Relaxed crystal structures

Bi2O2BrCl (P4mm), relaxed in r2SCAN+D4:
{"group": "P4mm", "cell": {"a": 3.903, "c": 7.849}, "sites": [["Bi", "1a", 0, 0, 0], ["Bi", "1b", 0.5, 0.5, 0.3187], ["O", "2c", 0.5, 0, 0.1599], ["Br", "1a", 0, 0, 0.5185], ["Cl", "1b", 0.5, 0.5, 0.8305]]}

BiOF (Pnma), relaxed in r2SCAN+D4:
{"group": "Pnma", "cell": {"a": 6.256, "b": 3.747, "c": 7.36}, "sites": [["Bi", "4c", 0.2189, 0.25, 0.0873], ["O", "4c", 0.8638, 0.25, 0.0637], ["F", "4c", 0.45, 0.25, 0.8345]]}

BiOF (P31m), relaxed in r2SCAN+D4:
{"group": "P31m", "cell": {"a": 6.163, "c": 4.112}, "sites": [["Bi", "1a", 0, 0, 0.4], ["Bi", "2b", "1/3", "2/3", 0.9744], ["O", "3c", 0.2795, 0, 0.0836], ["F", "3c", 0.584, 0, 0.5798]]}

Bi2TaO4F3 (Cm), relaxed in r2SCAN+D4:
{"group": "Cm", "cell": {"a": 5.521, "b": 5.395, "c": 8.801, "beta": 101.39}, "sites": [["Ta", "2a", 0, 0, 0], ["Bi", "2a", 0.5786, 0, 0.2988], ["Bi", "2a", 0.1795, 0, 0.592], ["O", "4b", 0.2746, 0.2483, 0.0599], ["O", "4b", 0.3916, 0.2493, 0.4579], ["F", "2a", 0.083, 0, 0.2454], ["F", "4b", 0.9493, 0.2149, 0.8091]]}

BiOF (Cmcm), relaxed in r2SCAN+D4:
{"group": "Cmcm", "cell": {"a": 3.624, "b": 12.56, "c": 3.747}, "sites": [["Bi", "4c", 0, 0.1461, 0.25], ["O", "4c", 0, 0.7512, 0.25], ["F", "4c", 0, 0.4154, 0.25]]}

BiOF (R-3m), relaxed in r2SCAN+D4:
{"group": "R-3m", "cell": {"a": 3.974, "c": 20.151}, "sites": [["Bi", "6c", 0, 0, 0.261], ["O", "6c", 0, 0, 0.3716], ["F", "6c", 0, 0, 0.1211]]}
